Relaxed structures: Pm-3m LuPd(110) on Fm-3m Au(110)

3 cells of LuPd(110) on 4 of Au(110), with [1-11] along [1-10]; the film is strained by −1.1% and −1.1% in the plane and +1.3% along its normal. The learned potential PET-MAD placed the film on the substrate, for up to three pairs of terminations. DFT then relaxed up to 6 Å on each side of the interface, with the rest of the substrate held and the rest of the film rigid, and the same atoms of each slab alone.

The interface (32 Au, 15 Lu and 15 Pd atoms), relaxed in r2SCAN+rVV10:
62
Lattice="5.8147 0 0 0 8.2232 0 0 0 35.84" pbc="T T F"
Au 1.46 2.052 6.92
Au 4.367 2.052 6.92
Au 1.46 6.164 6.92
Au 4.367 6.164 6.92
Au 0.004 4.108 8.179
Au 2.912 4.108 8.179
Au 0.004 8.22 8.179
Au 2.912 8.22 8.179
Au 1.458 2.054 9.763
Au 4.365 2.054 9.763
Au 1.458 6.166 9.763
Au 4.365 6.166 9.763
Au 0.002 0.001 11.178
Au 2.909 0.001 11.178
Au 0.002 4.112 11.178
Au 2.909 4.112 11.178
Au 1.452 6.17 12.639
Au 4.366 6.168 12.64
Au 4.375 2.042 12.651
Au 1.443 2.07 12.652
Au 0.028 0.013 14.107
Au 2.901 0.055 14.061
Au 2.917 4.058 14.059
Au 5.792 4.1 14.105
Au 1.502 6.079 15.523
Au 4.322 6.256 15.524
Au 1.389 2.057 15.683
Au 4.428 2.055 15.674
Au 2.958 0.074 16.934
Au 2.868 4.041 16.931
Au 5.663 4.345 17.055
Au 0.163 7.983 17.06
Lu 2.934 6.17 18.766
Lu 4.59 0.875 19.108
Lu 1.248 3.251 19.11
Pd 0.026 6.166 19.308
Pd 1.697 0.573 19.36
Pd 4.14 3.549 19.361
Pd 2.043 4.845 21.385
Pd 3.813 7.502 21.391
Pd 0.013 2.056 21.498
Lu 4.917 4.816 21.579
Lu 0.936 7.524 21.578
Lu 2.922 2.06 21.662
Pd 1.957 0.688 23.987
Lu 4.864 0.688 23.987
Lu 0.988 3.429 23.987
Pd 3.895 3.429 23.987
Pd 0.019 6.17 23.987
Lu 2.926 6.17 23.987
Lu 2.925 2.059 26.364
Lu 4.864 4.8 26.364
Lu 0.987 7.542 26.364
Pd 0.02 2.06 26.513
Pd 1.958 4.801 26.513
Pd 3.897 7.542 26.513
Pd 1.956 0.696 28.61
Pd 3.894 3.437 28.61
Pd 0.018 6.178 28.61
Lu 4.868 0.695 28.888
Lu 0.992 3.436 28.888
Lu 2.93 6.177 28.888

The strained slab of Pm-3m LuPd(110) alone (15 Lu and 15 Pd atoms), relaxed in r2SCAN+rVV10:
30
Lattice="5.8147 0 0 0 8.2232 0 0 0 23.04" pbc="T T F"
Lu 4.859 0.69 6.668
Lu 0.984 3.431 6.668
Lu 2.922 6.172 6.668
Pd 1.952 0.69 6.931
Pd 3.891 3.431 6.931
Pd 0.014 6.172 6.931
Pd 0.014 2.06 9.036
Pd 1.953 4.801 9.036
Pd 3.891 7.542 9.036
Lu 2.922 2.06 9.127
Lu 4.86 4.801 9.127
Lu 0.983 7.542 9.127
Pd 1.953 0.689 11.521
Lu 4.86 0.689 11.521
Lu 0.983 3.43 11.521
Pd 3.891 3.43 11.521
Pd 0.014 6.171 11.521
Lu 2.922 6.171 11.521
Lu 2.921 2.06 13.898
Lu 4.859 4.801 13.898
Lu 0.983 7.543 13.898
Pd 0.016 2.061 14.047
Pd 1.954 4.802 14.047
Pd 3.892 7.543 14.047
Pd 1.952 0.697 16.144
Pd 3.89 3.438 16.144
Pd 0.013 6.179 16.144
Lu 4.864 0.696 16.422
Lu 0.987 3.437 16.422
Lu 2.925 6.178 16.422
